Relaxed structures: Fd-3m YPt2(110) on I-42d AgAlTe2(110)

4 cells of YPt2(110) on 3 of AgAlTe2(110), with [001] along [1-11]; the film is strained by +1.7% and −3.5% in the plane and +1.3% along its normal. The learned potential PET-MAD placed the film on the substrate, for up to three pairs of terminations. DFT then relaxed up to 6 Å on each side of the interface, with the rest of the substrate held and the rest of the film rigid, and the same atoms of each slab alone.

The interface (27 Ag, 27 Al, 80 Pt, 54 Te and 40 Y atoms), relaxed in r2SCAN+rVV10:
228
Lattice="7.5008 0 0 1.0634 21.5621 0 0 0 46.08" pbc="T T F"
Te 0.201 2.845 6.63
Te 5.556 10.032 6.63
Te 3.41 17.22 6.63
Te 2.62 6.29 7.277
Te 7.975 13.478 7.277
Te 5.829 20.665 7.277
Ag 7.16 0.499 7.898
Al 2.142 3.804 7.892
Ag 5.014 7.686 7.898
Al 7.497 10.992 7.892
Ag 2.868 14.873 7.898
Al 5.352 18.179 7.892
Ag 6.844 3.458 9.179
Ag 4.699 10.646 9.179
Ag 2.553 17.833 9.179
Te 3.977 2.705 9.367
Te 1.831 9.892 9.367
Te 7.186 17.08 9.367
Al 3.734 0.082 9.456
Al 1.588 7.269 9.456
Al 6.943 14.456 9.456
Te 6.652 6.293 9.603
Te 4.506 13.481 9.603
Te 2.36 20.668 9.603
Te 2.865 6.362 11.591
Te 0.719 13.549 11.591
Te 6.074 20.736 11.591
Al 0 0 11.682
Ag 2.678 3.594 11.682
Al 5.355 7.187 11.682
Ag 0.532 10.781 11.682
Al 3.209 14.375 11.682
Ag 5.887 17.968 11.682
Te 7.579 2.622 11.773
Te 5.434 9.81 11.773
Te 3.288 16.997 11.773
Te 6.507 6.216 13.832
Te 4.361 13.403 13.832
Te 2.215 20.591 13.832
Ag 3.75 0 13.923
Al 6.428 3.594 13.923
Ag 1.605 7.187 13.923
Al 4.282 10.781 13.923
Ag 6.96 14.375 13.923
Al 2.136 17.968 13.923
Te 3.938 2.768 14.014
Te 1.792 9.956 14.014
Te 7.147 17.143 14.014
Te 0.187 2.768 16.073
Te 5.542 9.956 16.073
Te 3.396 17.143 16.073
Ag 0 0 16.163
Al 2.678 3.594 16.163
Ag 5.355 7.187 16.163
Al 0.532 10.781 16.163
Ag 3.209 14.375 16.163
Al 5.887 17.968 16.163
Te 2.756 6.216 16.254
Te 8.111 13.403 16.254
Te 5.965 20.591 16.254
Te 3.829 2.622 18.313
Te 1.683 9.81 18.313
Te 7.038 16.997 18.313
Al 3.75 0 18.404
Ag 6.428 3.594 18.404
Al 1.605 7.187 18.404
Ag 4.282 10.781 18.404
Al 6.96 14.375 18.404
Ag 2.136 17.968 18.404
Te 6.615 6.362 18.495
Te 4.469 13.549 18.495
Te 2.324 20.736 18.495
Te 0.803 13.366 20.416
Te 2.908 6.276 20.514
Te 6.065 20.786 20.545
Al 5.353 7.228 20.615
Ag 5.839 18.05 20.576
Te 7.59 2.621 20.68
Te 5.479 9.848 20.711
Al 3.218 14.363 20.687
Te 3.287 16.99 20.705
Al 1.088 21.549 20.685
Ag 2.758 3.436 20.822
Ag 0.707 10.538 20.903
Ag 6.853 14.303 22.501
Ag 3.506 0.277 22.601
Al 6.33 3.641 22.739
Te 6.616 6.27 22.707
Ag 1.779 7.396 22.73
Al 4.165 10.79 22.772
Te 7.139 17.049 22.791
Al 2.066 18.026 22.774
Te 4.304 13.419 22.932
Te 2.088 20.65 22.942
Te 3.901 2.895 23.337
Te 1.793 10.033 23.401
Ag 4.79 7.286 24.502
Te 0.317 2.772 24.685
Te 5.745 9.963 24.785
Te 5.931 20.534 24.797
Te 0.684 13.618 24.855
Te 3.315 17.047 24.875
Al 5.884 17.866 24.934
Te 2.43 6.158 25.203
Ag 3.596 14.1 25.706
Ag 7.09 0.345 25.807
Al 2.767 3.417 25.883
Al 8.039 11.239 25.942
Y 4.528 11.245 27.327
Y 4.08 0.363 27.382
Y 6.398 3.168 27.356
Y 6.58 8.521 27.403
Y 6.773 14.02 27.447
Y 7.128 19.242 27.414
Pt 1.769 9.826 27.495
Pt 1.549 1.742 27.597
Y 4.319 5.991 27.55
Y 4.801 16.774 27.577
Pt 2.301 20.63 27.613
Pt 2.002 12.599 27.664
Pt 1.475 4.505 27.8
Pt 1.647 7.193 27.809
Pt 2.001 15.277 27.752
Pt 2.177 17.965 27.811
Pt 3.742 3.198 28.226
Pt 7.244 11.282 28.441
Pt 4.141 13.992 28.492
Pt 6.956 5.87 28.605
Pt 3.787 8.709 28.62
Pt 6.878 0.561 28.658
Pt 7.556 16.628 28.694
Pt 4.281 19.442 28.663
Pt 4.965 1.69 30.072
Pt 5.281 4.395 30.141
Pt 5.226 7.09 30.148
Pt 5.69 9.779 30.142
Y 2.799 11.229 30.116
Pt 5.576 12.481 30.117
Pt 6.217 20.559 30.115
Y 2.272 0.459 30.153
Y 0.497 3.163 30.188
Y 2.47 5.786 30.249
Y 0.826 8.577 30.225
Y 1.033 13.916 30.205
Pt 5.843 15.182 30.219
Y 2.985 16.53 30.228
Pt 5.76 17.867 30.157
Y 1.367 19.372 30.216
Pt 3.257 3.155 31.4
Pt 7.545 11.304 31.381
Pt 3.797 13.916 31.411
Pt 6.922 0.553 31.458
Pt 7.17 5.883 31.45
Pt 3.609 8.63 31.483
Pt 7.694 16.695 31.481
Pt 4.158 19.421 31.495
Y 4.106 0.531 32.827
Pt 1.367 1.851 32.828
Y 6.125 3.171 32.828
Pt 1.497 4.545 32.823
Y 4.372 5.922 32.827
Pt 1.633 7.242 32.828
Y 6.391 8.561 32.828
Pt 1.763 9.935 32.823
Y 4.638 11.312 32.827
Pt 1.899 12.632 32.828
Y 6.657 13.952 32.828
Pt 2.028 15.326 32.823
Y 4.904 16.703 32.827
Pt 2.164 18.023 32.828
Y 6.923 19.342 32.828
Pt 2.294 20.716 32.823
Pt 6.926 0.502 34.193
Pt 3.306 3.203 34.193
Pt 7.192 5.893 34.193
Pt 3.572 8.593 34.193
Pt 7.458 11.283 34.193
Pt 3.838 13.984 34.193
Pt 7.724 16.674 34.193
Pt 4.104 19.374 34.193
Y 2.254 0.483 35.547
Y 0.477 3.221 35.545
Pt 5.248 4.551 35.513
Y 2.52 5.874 35.547
Y 0.743 8.611 35.545
Pt 5.514 9.941 35.513
Y 2.785 11.264 35.547
Y 1.009 14.002 35.545
Pt 5.78 15.332 35.513
Y 3.051 16.655 35.547
Y 1.275 19.392 35.545
Pt 6.045 20.723 35.513
Pt 5.118 1.855 35.587
Pt 5.384 7.245 35.587
Pt 5.65 12.636 35.587
Pt 5.916 18.026 35.587
Pt 6.963 0.441 36.848
Pt 3.267 3.26 36.844
Pt 7.229 5.831 36.848
Pt 3.533 8.65 36.844
Pt 7.494 11.222 36.848
Pt 3.799 14.041 36.844
Pt 7.76 16.612 36.848
Pt 4.065 19.431 36.844
Pt 1.366 1.851 38.121
Pt 1.632 7.242 38.121
Pt 1.898 12.632 38.121
Pt 2.164 18.023 38.121
Pt 1.498 4.545 38.303
Pt 1.763 9.936 38.303
Pt 2.029 15.327 38.303
Pt 2.295 20.717 38.303
Y 3.965 0.507 38.486
Y 6.264 3.189 38.487
Y 4.231 5.897 38.486
Y 6.53 8.579 38.487
Y 4.496 11.288 38.486
Y 6.796 13.97 38.487
Y 4.762 16.678 38.486
Y 7.062 19.36 38.487
Pt 3.66 3.177 39.447
Pt 3.926 8.567 39.447
Pt 4.192 13.958 39.447
Pt 4.458 19.348 39.447
Pt 6.565 0.522 39.45
Pt 6.831 5.913 39.45
Pt 7.097 11.303 39.45
Pt 7.363 16.694 39.45

The strained slab of Fd-3m YPt2(110) alone (80 Pt and 40 Y atoms), relaxed in r2SCAN+rVV10:
120
Lattice="7.5008 0 0 1.0634 21.5621 0 0 0 25.6" pbc="T T F"
Y 3.975 0.519 6.861
Y 6.278 3.154 6.869
Y 4.241 5.909 6.861
Y 6.544 8.544 6.869
Y 4.507 11.3 6.861
Y 6.811 13.935 6.868
Y 4.773 16.691 6.861
Y 7.077 19.326 6.867
Pt 1.493 4.531 7.041
Pt 1.759 9.922 7.041
Pt 2.026 15.312 7.042
Pt 2.291 20.703 7.041
Pt 1.374 1.835 7.164
Pt 1.64 7.225 7.164
Pt 1.907 12.616 7.164
Pt 2.173 18.006 7.164
Pt 3.581 3.225 7.81
Pt 3.847 8.615 7.81
Pt 4.115 14.005 7.809
Pt 4.381 19.396 7.809
Pt 6.677 0.469 7.877
Pt 6.943 5.86 7.877
Pt 7.21 11.252 7.878
Pt 7.476 16.642 7.878
Pt 4.91 1.626 9.469
Pt 5.367 4.328 9.506
Pt 5.175 7.016 9.469
Pt 5.633 9.719 9.505
Pt 5.441 12.407 9.469
Pt 5.899 15.109 9.505
Pt 5.707 17.797 9.469
Pt 6.165 20.5 9.506
Y 2.197 0.377 9.561
Y 0.537 3.158 9.582
Y 2.463 5.768 9.561
Y 0.803 8.549 9.582
Y 2.729 11.158 9.561
Y 1.069 13.939 9.582
Y 2.995 16.549 9.561
Y 1.335 19.329 9.582
Pt 6.914 0.52 10.778
Pt 3.288 3.181 10.803
Pt 7.179 5.911 10.779
Pt 3.554 8.572 10.803
Pt 7.445 11.302 10.779
Pt 3.82 13.963 10.803
Pt 7.711 16.692 10.779
Pt 4.086 19.353 10.803
Y 4.081 0.515 12.178
Pt 1.342 1.835 12.18
Y 6.1 3.155 12.18
Pt 1.472 4.529 12.175
Y 4.347 5.906 12.178
Pt 1.607 7.226 12.18
Y 6.366 8.546 12.18
Pt 1.737 9.92 12.175
Y 4.613 11.296 12.178
Pt 1.873 12.616 12.18
Y 6.632 13.936 12.18
Pt 2.003 15.31 12.175
Y 4.879 16.687 12.178
Pt 2.139 18.007 12.18
Y 6.898 19.326 12.18
Pt 2.269 20.701 12.175
Pt 6.901 0.486 13.545
Pt 3.281 3.187 13.544
Pt 7.167 5.877 13.545
Pt 3.547 8.577 13.544
Pt 7.433 11.267 13.545
Pt 3.813 13.968 13.544
Pt 7.698 16.658 13.545
Pt 4.079 19.358 13.544
Y 2.229 0.467 14.898
Pt 5.093 1.839 14.939
Y 0.452 3.205 14.897
Pt 5.223 4.535 14.865
Y 2.494 5.858 14.898
Pt 5.359 7.229 14.939
Y 0.718 8.595 14.897
Pt 5.489 9.926 14.865
Y 2.76 11.248 14.898
Pt 5.625 12.62 14.939
Y 0.984 13.986 14.897
Pt 5.755 15.316 14.865
Y 3.026 16.639 14.898
Pt 5.891 18.01 14.939
Y 1.25 19.376 14.897
Pt 6.02 20.707 14.865
Pt 6.938 0.425 16.2
Pt 3.242 3.244 16.195
Pt 7.203 5.815 16.2
Pt 3.508 8.634 16.195
Pt 7.469 11.206 16.2
Pt 3.774 14.025 16.195
Pt 7.735 16.596 16.2
Pt 4.04 19.415 16.195
Pt 1.341 1.835 17.472
Pt 1.607 7.226 17.472
Pt 1.873 12.616 17.472
Pt 2.138 18.007 17.472
Pt 1.472 4.53 17.655
Pt 1.738 9.92 17.655
Pt 2.004 15.311 17.655
Pt 2.27 20.701 17.655
Y 3.939 0.491 17.838
Y 6.239 3.173 17.838
Y 4.205 5.881 17.838
Y 6.505 8.563 17.838
Y 4.471 11.272 17.838
Y 6.771 13.954 17.838
Y 4.737 16.662 17.838
Y 7.037 19.344 17.838
Pt 6.54 0.507 18.802
Pt 3.635 3.161 18.799
Pt 6.806 5.897 18.802
Pt 3.901 8.551 18.799
Pt 7.071 11.288 18.802
Pt 4.167 13.942 18.799
Pt 7.337 16.678 18.802
Pt 4.433 19.332 18.799
